Relaxed structures from a DFT study of cyclo[C(CH2CH3)(SiH3)CHCHCHCH] adsorbed on Co/Si-terminated CoSi2(110)

They can include metastable forms and reference structures, such as a clean host or a free molecule. Learned potentials proposed many of the starting structures, and made any amorphous part.

A slab (C7Co30H12Si61), relaxed in rev-vdW-DF2 with the first 54 atoms held:
110
Lattice="11.3475 0 0 -3.7825 10.6985 0 0 0 27.5" pbc="T T F"
Co 0 0 6
Si 6.935 0.446 6
Si 9.456 1.337 6
Co 5.043 1.783 6
Si 0.63 2.229 6
Si 3.152 3.12 6
Co -1.261 3.566 6
Si 5.674 4.012 6
Si 8.195 4.904 6
Co 3.783 5.349 6
Si -0.63 5.795 6
Si 1.891 6.687 6
Co -2.522 7.132 6
Si 4.413 7.578 6
Si 6.935 8.47 6
Co 2.522 8.915 6
Si -1.891 9.361 6
Si 0.63 10.253 6
Si 1.261 0.446 7.891
Co 8.195 0.892 7.891
Si 3.783 1.337 7.891
Si 6.304 2.229 7.891
Co 1.891 2.675 7.891
Si 8.826 3.12 7.891
Si 0 4.012 7.891
Co 6.935 4.458 7.891
Si 2.522 4.904 7.891
Si 5.043 5.795 7.891
Co 0.63 6.241 7.891
Si 7.565 6.687 7.891
Si -1.261 7.578 7.891
Co 5.674 8.024 7.891
Si 1.261 8.47 7.891
Si 3.782 9.361 7.891
Co -0.63 9.807 7.891
Si 6.304 10.253 7.891
Co 0 0 9.783
Si 6.935 0.446 9.783
Si 9.456 1.337 9.783
Co 5.043 1.783 9.783
Si 0.63 2.229 9.783
Si 3.152 3.12 9.783
Co -1.261 3.566 9.783
Si 5.674 4.012 9.783
Si 8.195 4.904 9.783
Co 3.783 5.349 9.783
Si -0.63 5.795 9.783
Si 1.891 6.687 9.783
Co -2.522 7.132 9.783
Si 4.413 7.578 9.783
Si 6.935 8.47 9.783
Co 2.522 8.915 9.783
Si -1.891 9.361 9.783
Si 0.63 10.253 9.783
Co 8.202 0.884 11.624
Si 3.792 1.285 11.643
Co 0.617 6.247 11.616
Co 5.663 8.011 11.619
Co -0.637 9.797 11.64
Si 1.246 0.422 11.69
Si 6.293 2.21 11.715
Co 1.911 2.674 11.733
Si 8.839 3.104 11.681
Si -0.01 4.029 11.689
Co 6.93 4.461 11.715
Si 2.509 4.95 11.679
Si 5.004 5.812 11.726
Si 7.57 6.71 11.685
Si -1.272 7.571 11.695
Si 1.273 8.467 11.684
Si 3.772 9.347 11.691
Si 6.309 10.241 11.699
Si 3.32 3.18 13.349
Si 8.307 4.957 13.435
Si 6.932 0.434 13.506
Si 9.409 1.333 13.548
Si 0.534 2.164 13.459
Si 1.817 6.715 13.542
Si -1.873 9.39 13.54
Si 0.628 10.198 13.532
Co 4.978 1.719 13.585
Co -1.253 3.568 13.562
Si 5.723 4.042 13.569
Si -0.575 5.825 13.592
Co -2.514 7.169 13.561
Si 4.449 7.587 13.571
Si 6.864 8.441 13.55
Co 2.522 8.899 13.555
Co 7.551 10.665 13.581
Co 3.745 5.366 13.679
C 3.212 4 15.237
C 4.213 2.795 15.274
H 6.49 6.14 15.296
C 5.552 3.526 15.482
H 2.16 3.83 15.5
C 3.902 5.188 15.728
H 6.367 2.884 15.84
H 3.916 2.017 15.991
H 3.325 5.98 16.218
C 5.228 4.771 16.332
C 6.3 5.858 16.351
H 8.05 4.564 16.577
H 5.889 6.769 16.822
H 8.363 6.284 16.867
C 7.624 5.482 17.013
Si 4.828 4.22 18.139
H 7.518 5.321 18.097
H 3.57 3.418 18.162
H 5.932 3.391 18.707
H 4.637 5.44 18.98

A slab (C7Co30H12Si61), relaxed in rev-vdW-DF2 with the first 54 atoms held:
110
Lattice="11.3475 0 0 -3.7825 10.6985 0 0 0 27.5" pbc="T T F"
Co 0 0 6
Si 6.935 0.446 6
Si 9.456 1.337 6
Co 5.043 1.783 6
Si 0.63 2.229 6
Si 3.152 3.12 6
Co -1.261 3.566 6
Si 5.674 4.012 6
Si 8.195 4.904 6
Co 3.783 5.349 6
Si -0.63 5.795 6
Si 1.891 6.687 6
Co -2.522 7.132 6
Si 4.413 7.578 6
Si 6.935 8.47 6
Co 2.522 8.915 6
Si -1.891 9.361 6
Si 0.63 10.253 6
Si 1.261 0.446 7.891
Co 8.195 0.892 7.891
Si 3.783 1.337 7.891
Si 6.304 2.229 7.891
Co 1.891 2.675 7.891
Si 8.826 3.12 7.891
Si 0 4.012 7.891
Co 6.935 4.458 7.891
Si 2.522 4.904 7.891
Si 5.043 5.795 7.891
Co 0.63 6.241 7.891
Si 7.565 6.687 7.891
Si -1.261 7.578 7.891
Co 5.674 8.024 7.891
Si 1.261 8.47 7.891
Si 3.782 9.361 7.891
Co -0.63 9.807 7.891
Si 6.304 10.253 7.891
Co 0 0 9.783
Si 6.935 0.446 9.783
Si 9.456 1.337 9.783
Co 5.043 1.783 9.783
Si 0.63 2.229 9.783
Si 3.152 3.12 9.783
Co -1.261 3.566 9.783
Si 5.674 4.012 9.783
Si 8.195 4.904 9.783
Co 3.783 5.349 9.783
Si -0.63 5.795 9.783
Si 1.891 6.687 9.783
Co -2.522 7.132 9.783
Si 4.413 7.578 9.783
Si 6.935 8.47 9.783
Co 2.522 8.915 9.783
Si -1.891 9.361 9.783
Si 0.63 10.253 9.783
Co 8.204 0.868 11.607
Co 6.92 4.465 11.605
Co 0.613 6.247 11.633
Co 5.695 8.035 11.599
Si 1.234 0.454 11.707
Si 3.802 1.34 11.69
Si 6.319 2.229 11.684
Co 1.891 2.676 11.707
Si 8.814 3.118 11.661
Si -0.023 4.025 11.665
Si 2.523 4.929 11.7
Si 5.036 5.815 11.709
Si 7.587 6.682 11.714
Si -1.29 7.55 11.719
Si 1.292 8.452 11.7
Si 3.791 9.343 11.705
Co -0.632 9.798 11.718
Si 6.351 10.265 11.755
Si 9.376 1.353 13.53
Si 0.523 2.196 13.475
Si 3.255 3.175 13.492
Co 10.056 3.567 13.517
Si 8.137 4.854 13.548
Si 6.87 8.448 13.539
Si -1.946 9.358 13.462
Si 0.78 10.28 13.455
Si 7.017 0.437 13.586
Co 5.089 1.798 13.552
Si 5.74 4.062 13.589
Co 3.778 5.413 13.574
Si -0.614 5.758 13.552
Si 1.813 6.657 13.565
Si 4.553 7.622 13.606
Co 2.575 8.862 13.581
Co 8.785 7.102 13.706
Co 7.566 10.669 13.772
H -1.02 9.472 14.905
H 8.442 6.643 15.158
Si -1.863 8.093 15.542
C 0.105 0.711 15.843
C 7.297 10.029 15.821
H 10.719 1.518 15.887
H 6.251 9.732 15.924
H -0.744 7.617 16.412
C 1.38 0.824 16.55
C -3.001 9.239 16.598
H 1.935 1.755 16.669
C -2.036 10.311 17.031
H 7.053 7.636 17.272
H -1.123 10.1 17.591
C 7.725 8.383 17.731
H 8.528 7.814 18.233
H 6.117 9.743 18.321
C 6.961 9.202 18.773
H 7.617 9.944 19.25
H 6.557 8.546 19.557

A slab (C7Co30H12Si61), relaxed in rev-vdW-DF2 with the first 54 atoms held:
110
Lattice="11.3475 0 0 -3.7825 10.6985 0 0 0 27.5" pbc="T T F"
Co 0 0 6
Si 6.935 0.446 6
Si 9.456 1.337 6
Co 5.043 1.783 6
Si 0.63 2.229 6
Si 3.152 3.12 6
Co -1.261 3.566 6
Si 5.674 4.012 6
Si 8.195 4.904 6
Co 3.783 5.349 6
Si -0.63 5.795 6
Si 1.891 6.687 6
Co -2.522 7.132 6
Si 4.413 7.578 6
Si 6.935 8.47 6
Co 2.522 8.915 6
Si -1.891 9.361 6
Si 0.63 10.253 6
Si 1.261 0.446 7.891
Co 8.195 0.892 7.891
Si 3.783 1.337 7.891
Si 6.304 2.229 7.891
Co 1.891 2.675 7.891
Si 8.826 3.12 7.891
Si 0 4.012 7.891
Co 6.935 4.458 7.891
Si 2.522 4.904 7.891
Si 5.043 5.795 7.891
Co 0.63 6.241 7.891
Si 7.565 6.687 7.891
Si -1.261 7.578 7.891
Co 5.674 8.024 7.891
Si 1.261 8.47 7.891
Si 3.782 9.361 7.891
Co -0.63 9.807 7.891
Si 6.304 10.253 7.891
Co 0 0 9.783
Si 6.935 0.446 9.783
Si 9.456 1.337 9.783
Co 5.043 1.783 9.783
Si 0.63 2.229 9.783
Si 3.152 3.12 9.783
Co -1.261 3.566 9.783
Si 5.674 4.012 9.783
Si 8.195 4.904 9.783
Co 3.783 5.349 9.783
Si -0.63 5.795 9.783
Si 1.891 6.687 9.783
Co -2.522 7.132 9.783
Si 4.413 7.578 9.783
Si 6.935 8.47 9.783
Co 2.522 8.915 9.783
Si -1.891 9.361 9.783
Si 0.63 10.253 9.783
Co 8.178 0.89 11.649
Co 0.634 6.251 11.629
Co 5.649 8 11.623
Co -0.605 9.813 11.613
Si 1.262 0.395 11.683
Si 3.828 1.298 11.693
Si 6.289 2.204 11.721
Co 1.895 2.659 11.702
Si 8.832 3.108 11.675
Si -0.008 4.034 11.677
Co 6.929 4.473 11.694
Si 2.514 4.947 11.691
Si 4.987 5.809 11.729
Si 7.57 6.73 11.684
Si -1.258 7.596 11.697
Si 1.284 8.476 11.697
Si 3.773 9.351 11.692
Si 6.298 10.229 11.694
Si 3.222 3.138 13.334
Si 0.5 2.127 13.431
Si 5.662 4.019 13.425
Si 8.325 5.005 13.437
Co -1.258 3.57 13.536
Co 2.545 8.919 13.549
Si 6.938 0.483 13.576
Si 9.445 1.297 13.569
Si -0.586 5.844 13.591
Si 1.858 6.704 13.553
Co -2.529 7.235 13.565
Si 4.446 7.554 13.598
Si 6.792 8.391 13.596
Si -1.727 9.438 13.601
Si 0.629 10.224 13.567
Co 7.586 10.591 13.564
Co 5.028 1.871 13.784
Co 3.788 5.264 13.779
C 3.518 2.426 15.276
C 2.986 3.885 15.273
H 2.813 1.615 15.48
H 1.924 4.05 15.477
H 6.792 4.699 15.458
C 4.871 2.461 15.801
C 4.048 4.724 15.799
H 5.293 1.582 16.294
H 7.625 2.501 16.343
H 3.815 5.672 16.293
C 5.105 3.826 16.419
C 6.527 4.373 16.493
H 8.587 3.868 16.932
C 7.593 3.399 16.979
H 6.542 5.309 17.079
H 7.421 3.079 18.018
H 3.001 3.164 18.153
Si 4.421 3.612 18.224
H 4.508 4.93 18.921
H 5.22 2.596 18.971

A slab (C7Co30H12Si61), relaxed in rev-vdW-DF2 with the first 54 atoms held:
110
Lattice="11.3475 0 0 -3.7825 10.6985 0 0 0 27.5" pbc="T T F"
Co 0 0 6
Si 6.935 0.446 6
Si 9.456 1.337 6
Co 5.043 1.783 6
Si 0.63 2.229 6
Si 3.152 3.12 6
Co -1.261 3.566 6
Si 5.674 4.012 6
Si 8.195 4.904 6
Co 3.783 5.349 6
Si -0.63 5.795 6
Si 1.891 6.687 6
Co -2.522 7.132 6
Si 4.413 7.578 6
Si 6.935 8.47 6
Co 2.522 8.915 6
Si -1.891 9.361 6
Si 0.63 10.253 6
Si 1.261 0.446 7.891
Co 8.195 0.892 7.891
Si 3.783 1.337 7.891
Si 6.304 2.229 7.891
Co 1.891 2.675 7.891
Si 8.826 3.12 7.891
Si 0 4.012 7.891
Co 6.935 4.458 7.891
Si 2.522 4.904 7.891
Si 5.043 5.795 7.891
Co 0.63 6.241 7.891
Si 7.565 6.687 7.891
Si -1.261 7.578 7.891
Co 5.674 8.024 7.891
Si 1.261 8.47 7.891
Si 3.782 9.361 7.891
Co -0.63 9.807 7.891
Si 6.304 10.253 7.891
Co 0 0 9.783
Si 6.935 0.446 9.783
Si 9.456 1.337 9.783
Co 5.043 1.783 9.783
Si 0.63 2.229 9.783
Si 3.152 3.12 9.783
Co -1.261 3.566 9.783
Si 5.674 4.012 9.783
Si 8.195 4.904 9.783
Co 3.783 5.349 9.783
Si -0.63 5.795 9.783
Si 1.891 6.687 9.783
Co -2.522 7.132 9.783
Si 4.413 7.578 9.783
Si 6.935 8.47 9.783
Co 2.522 8.915 9.783
Si -1.891 9.361 9.783
Si 0.63 10.253 9.783
Co 8.21 0.886 11.605
Co 6.927 4.481 11.607
Co 5.653 8.014 11.599
Co -0.614 9.801 11.633
Si 1.259 0.421 11.7
Si 3.805 1.326 11.665
Si 6.316 2.232 11.661
Co 1.891 2.674 11.704
Si 8.812 3.121 11.685
Si -0.019 4.009 11.69
Si 2.55 4.895 11.709
Co 0.633 6.251 11.721
Si 7.557 6.704 11.705
Si -1.292 7.596 11.7
Si 1.289 8.498 11.718
Si 3.761 9.368 11.711
Si 6.311 10.234 11.71
Si 4.998 5.783 11.753
Si 6.993 0.498 13.547
Co 5.072 1.783 13.518
Si 0.531 2.176 13.495
Si 3.255 3.153 13.48
Si 5.755 3.995 13.528
Si -0.78 5.767 13.454
Si 1.952 6.691 13.464
Si 4.475 7.601 13.536
Si 0.614 10.292 13.549
Si 9.39 1.288 13.589
Co 10.042 3.552 13.553
Si 8.114 4.911 13.585
Co 8.773 7.185 13.581
Si 6.795 8.428 13.605
Si -1.816 9.391 13.564
Co 7.569 10.637 13.575
Co 2.563 8.95 13.701
Co 3.786 5.378 13.768
H 1.071 6.553 14.92
H 2.896 9.426 15.15
Si 1.876 7.958 15.54
C 3.692 4.657 15.849
C 4.074 6.035 15.799
H 4.421 3.846 15.888
H 5.124 6.322 15.9
H 0.702 8.393 16.354
C 2.438 4.562 16.593
C 3.049 6.844 16.598
H 1.882 3.636 16.743
C 2.095 5.78 17.076
H 4.513 8.322 17.181
H 1.196 5.996 17.656
C 3.777 7.673 17.686
H 2.367 9.319 18.023
H 4.357 6.966 18.305
C 2.878 8.521 18.584
H 2.107 7.913 19.081
H 3.475 9.008 19.368

A slab (C7Co30H12Si61), relaxed in rev-vdW-DF2 with the first 54 atoms held:
110
Lattice="11.3475 0 0 -3.7825 10.6985 0 0 0 27.5" pbc="T T F"
Co 0 0 6
Si 6.935 0.446 6
Si 9.456 1.337 6
Co 5.043 1.783 6
Si 0.63 2.229 6
Si 3.152 3.12 6
Co -1.261 3.566 6
Si 5.674 4.012 6
Si 8.195 4.904 6
Co 3.783 5.349 6
Si -0.63 5.795 6
Si 1.891 6.687 6
Co -2.522 7.132 6
Si 4.413 7.578 6
Si 6.935 8.47 6
Co 2.522 8.915 6
Si -1.891 9.361 6
Si 0.63 10.253 6
Si 1.261 0.446 7.891
Co 8.195 0.892 7.891
Si 3.783 1.337 7.891
Si 6.304 2.229 7.891
Co 1.891 2.675 7.891
Si 8.826 3.12 7.891
Si 0 4.012 7.891
Co 6.935 4.458 7.891
Si 2.522 4.904 7.891
Si 5.043 5.795 7.891
Co 0.63 6.241 7.891
Si 7.565 6.687 7.891
Si -1.261 7.578 7.891
Co 5.674 8.024 7.891
Si 1.261 8.47 7.891
Si 3.782 9.361 7.891
Co -0.63 9.807 7.891
Si 6.304 10.253 7.891
Co 0 0 9.783
Si 6.935 0.446 9.783
Si 9.456 1.337 9.783
Co 5.043 1.783 9.783
Si 0.63 2.229 9.783
Si 3.152 3.12 9.783
Co -1.261 3.566 9.783
Si 5.674 4.012 9.783
Si 8.195 4.904 9.783
Co 3.783 5.349 9.783
Si -0.63 5.795 9.783
Si 1.891 6.687 9.783
Co -2.522 7.132 9.783
Si 4.413 7.578 9.783
Si 6.935 8.47 9.783
Co 2.522 8.915 9.783
Si -1.891 9.361 9.783
Si 0.63 10.253 9.783
Co 8.182 0.911 11.625
Co 1.886 2.688 11.616
Co 6.904 4.436 11.585
Co 0.671 6.254 11.587
Si 1.259 0.467 11.659
Si 3.768 1.339 11.688
Si 6.266 2.218 11.712
Si 8.82 3.14 11.658
Si -0.005 4.03 11.659
Si 2.543 4.906 11.704
Si 5.039 5.773 11.699
Si 7.603 6.638 11.737
Si -1.258 7.525 11.737
Si 1.286 8.467 11.703
Si 3.798 9.372 11.686
Si 6.285 10.268 11.659
Co 5.731 8.017 11.773
Co -0.671 9.771 11.769
Co 11.324 0.059 13.46
Si 6.971 0.472 13.55
Si 9.45 1.452 13.497
Si 0.571 2.322 13.507
Co -1.306 3.704 13.543
Si 4.34 7.518 13.478
Si 0.721 10.283 13.465
Co 5.008 1.79 13.582
Si 3.074 3.073 13.553
Si 5.701 4.017 13.576
Si 8.006 4.727 13.561
Co 3.782 5.308 13.571
Si -0.371 5.787 13.555
Si 1.883 6.671 13.588
Si 7.054 8.453 13.638
Co 2.559 8.929 13.57
Si -1.967 9.28 13.638
Co -2.403 6.796 13.651
H 11.142 0.242 15.212
C 8.149 6.91 15.557
C -1.853 7.378 15.561
C 7.214 8.106 15.607
C -1.857 8.897 15.602
H 7.846 5.951 15.978
H -1.022 6.812 15.986
H 6.25 7.931 16.106
H -0.987 9.35 16.095
C -3.228 9.182 16.272
C -3.738 10.608 16.271
H 1.963 0.942 16.366
H 0.559 1.968 16.717
H 6.616 10.653 16.752
C 0.978 0.961 16.857
H 1.129 0.813 17.938
Si 8.264 8.671 18.139
H 8.214 7.194 18.318
H -1.807 9.183 18.72
H 7.113 9.281 18.87
